Relaxed structures: R32 Ni3S2(10-11) on R-3m Ca2PI(10-14)

5 cells of Ni3S2(10-11) on 2 of Ca2PI(10-14), with [2-31-1] along [1-210]; the film is strained by −1.5% and −4.3% in the plane and +3.2% along its normal. The learned potential PET-MAD placed the film on the substrate, for up to three pairs of terminations. DFT then relaxed up to 6 Å on each side of the interface, with the rest of the substrate held and the rest of the film rigid, and the same atoms of each slab alone.

The interface (24 Ca, 12 I, 45 Ni, 12 P and 30 S atoms), relaxed in r2SCAN+rVV10:
123
Lattice="8.578 0 0 0 8.8878 0 0 0 43.2" pbc="T T F"
I 2.144 3.005 7.308
I 6.433 3.005 7.308
Ca 0 5.642 7.355
Ca 4.289 5.642 7.355
P 2.145 7.388 7.443
P 6.434 7.388 7.443
Ca 0 0.368 7.665
Ca 4.29 0.368 7.665
Ca 2.144 7.644 10.267
Ca 6.433 7.644 10.267
P 0 0.621 10.497
P 4.289 0.621 10.497
I 4.288 5.045 10.527
I 8.577 5.045 10.527
Ca 2.145 2.474 10.702
Ca 6.434 2.474 10.702
Ca 0 0.82 13.32
Ca 4.289 0.82 13.32
P 2.145 2.679 13.565
P 6.434 2.679 13.565
I 2.145 7.122 13.565
I 6.434 7.122 13.565
Ca 0 4.537 13.809
Ca 4.289 4.537 13.809
Ca 2.145 2.89 16.405
Ca 6.434 2.89 16.405
I 0 0.304 16.649
I 4.289 0.304 16.649
P 0 4.748 16.649
P 4.289 4.748 16.649
Ca 2.145 6.607 16.893
Ca 6.434 6.607 16.893
Ca 4.277 4.957 19.472
Ca 8.567 4.952 19.479
I 2.131 2.313 19.694
I 6.422 2.323 19.732
P 2.114 6.831 19.745
P 6.434 6.829 19.739
Ca 4.274 8.642 19.934
Ca 8.559 8.694 20
I 4.225 4.303 22.57
I 8.568 4.452 22.637
Ca 2.083 6.911 22.64
Ca 6.459 6.925 22.604
P 4.259 8.734 22.737
P 8.569 0.135 22.861
Ca 2.226 1.827 23.033
Ca 6.344 1.88 23.249
Ni 4.143 7.889 24.801
Ni 8.495 0.777 25.049
S 2.9 6.149 25.435
S 4.655 0.932 25.501
S 1.192 2.55 25.466
S 6.285 4.345 25.504
S 7.955 7.699 25.518
Ni 4.584 3.038 25.583
Ni 1.222 4.729 25.562
Ni 6.21 6.507 25.576
Ni 7.97 3.296 26.435
Ni 2.838 1.565 26.484
Ni 1.153 6.97 26.466
Ni 6.267 8.761 26.473
Ni 4.504 5.18 26.611
S 0.33 5.159 27.547
Ni 3.319 7.04 27.518
Ni 8.451 8.741 27.522
S 7.186 1.611 27.589
Ni 1.563 3.35 27.629
S 3.722 3.413 27.638
Ni 6.735 5.123 27.615
S 5.473 6.98 27.645
S 2.025 8.757 27.612
Ni 5.011 1.611 27.651
S 4.569 0.745 29.648
Ni 7.999 1.165 29.613
S 1.136 2.525 29.641
Ni 4.566 2.95 29.645
S 6.291 4.295 29.631
Ni 1.133 4.73 29.608
S 2.853 6.093 29.612
Ni 6.296 6.494 29.634
S 8.005 7.86 29.612
Ni 2.841 8.282 29.618
Ni 2.805 1.602 30.674
Ni 7.952 3.38 30.674
Ni 4.521 5.157 30.674
Ni 1.09 6.935 30.674
Ni 6.236 8.713 30.674
Ni 4.995 1.621 31.732
S 7.159 1.627 31.707
Ni 1.564 3.398 31.732
S 3.728 3.405 31.707
S 0.297 5.182 31.707
Ni 6.711 5.176 31.732
Ni 3.279 6.953 31.732
S 5.444 6.96 31.707
S 2.012 8.738 31.707
Ni 8.426 8.731 31.732
Ni 7.965 1.235 33.73
Ni 4.534 3.013 33.73
Ni 1.103 4.79 33.73
Ni 6.25 6.568 33.73
Ni 2.819 8.346 33.73
S 4.572 0.777 33.754
S 1.141 2.555 33.754
S 6.288 4.332 33.754
S 2.857 6.11 33.754
S 8.003 7.887 33.754
Ni 2.825 1.618 34.835
Ni 7.971 3.395 34.835
Ni 4.54 5.173 34.835
Ni 1.109 6.951 34.835
Ni 6.256 8.728 34.835
Ni 5.086 1.707 35.745
Ni 1.655 3.484 35.745
Ni 6.802 5.262 35.745
Ni 3.371 7.039 35.745
Ni 8.517 8.817 35.745
S 7.207 1.608 35.889
S 3.775 3.385 35.889
S 0.344 5.163 35.889
S 5.491 6.94 35.889
S 2.06 8.718 35.889

The strained slab of R32 Ni3S2(10-11) alone (45 Ni and 30 S atoms), relaxed in r2SCAN+rVV10:
75
Lattice="8.578 0 0 0 8.8878 0 0 0 24" pbc="T T F"
S 4.578 0.817 6.76
S 1.147 2.594 6.76
S 6.294 4.372 6.76
S 2.863 6.149 6.76
S 8.01 7.927 6.76
Ni 8.115 1.175 6.937
Ni 4.684 2.953 6.937
Ni 1.252 4.731 6.937
Ni 6.399 6.508 6.937
Ni 2.968 8.286 6.937
Ni 2.808 1.629 7.846
Ni 7.955 3.407 7.846
Ni 4.524 5.184 7.846
Ni 1.093 6.962 7.846
Ni 6.239 8.739 7.846
S 7.162 1.636 8.917
S 3.731 3.413 8.917
S 0.3 5.191 8.917
S 5.447 6.968 8.917
S 2.015 8.746 8.917
Ni 4.993 1.603 8.963
Ni 1.561 3.381 8.963
Ni 6.708 5.159 8.963
Ni 3.277 6.936 8.963
Ni 8.424 8.714 8.963
S 4.557 0.771 10.969
Ni 7.985 1.196 10.96
S 1.126 2.549 10.969
Ni 4.553 2.973 10.96
S 6.273 4.326 10.969
Ni 1.122 4.751 10.96
S 2.842 6.104 10.969
Ni 6.269 6.528 10.96
S 7.988 7.881 10.969
Ni 2.838 8.306 10.96
Ni 2.793 1.633 12.012
Ni 7.94 3.411 12.012
Ni 4.508 5.188 12.012
Ni 1.077 6.966 12.012
Ni 6.224 8.743 12.012
S 7.147 1.658 13.045
S 3.716 3.436 13.045
S 0.284 5.213 13.045
S 5.431 6.991 13.045
S 2 8.768 13.045
Ni 4.983 1.651 13.07
Ni 1.551 3.429 13.07
Ni 6.698 5.206 13.07
Ni 3.267 6.984 13.07
Ni 8.414 8.761 13.07
S 4.56 0.808 15.092
Ni 7.953 1.266 15.068
S 1.129 2.585 15.092
Ni 4.522 3.043 15.068
S 6.275 4.363 15.092
Ni 1.091 4.821 15.068
S 2.844 6.14 15.092
Ni 6.237 6.599 15.068
S 7.991 7.918 15.092
Ni 2.806 8.376 15.068
Ni 2.812 1.649 16.172
Ni 7.959 3.426 16.172
Ni 4.528 5.204 16.172
Ni 1.097 6.981 16.172
Ni 6.244 8.759 16.172
Ni 5.074 1.737 17.083
Ni 1.643 3.515 17.083
Ni 6.79 5.292 17.083
Ni 3.358 7.07 17.083
Ni 8.505 8.848 17.083
S 7.194 1.638 17.227
S 3.763 3.416 17.227
S 0.332 5.193 17.227
S 5.479 6.971 17.227
S 2.047 8.748 17.227
